Relaxed surfaces of Mg2SeS (R-3m)

Miller indices refer to the conventional cell with roughly a = 3.8 Å, c = 18.4 Å. A slab's termination, or an adsorbate's site, needn't be the most stable one. Unless it was free, the lattice is the bulk crystal's, which may come from another functional.

A (10-14) slab (12 Mg, 6 S and 6 Se atoms), relaxed in r2SCAN+rVV10:
24
Lattice="3.7639 0 0 0 7.53 0 0 0 27.6961" pbc="T T F"
Se 1.882 1.875 7.018
S 1.882 5.667 7.193
Mg 0 3.823 7.305
Mg 0 7.483 7.345
Mg 1.882 1.833 9.786
Mg 1.882 5.7 9.786
S 0 0.017 9.875
Se 0 3.75 9.892
Mg 0 0.06 12.505
S 1.882 1.884 12.509
Se 1.882 5.653 12.497
Mg 0 3.713 12.587
Mg 1.882 1.936 15.109
S 0 3.765 15.187
Mg 1.882 5.588 15.191
Se 0 7.525 15.199
Se 1.882 1.899 17.804
S 1.882 5.632 17.821
Mg 0 3.816 17.91
Mg 0 7.479 17.91
Mg 1.882 1.825 20.391
Mg 1.882 5.695 20.351
S 0 7.512 20.503
Se 0 3.774 20.679
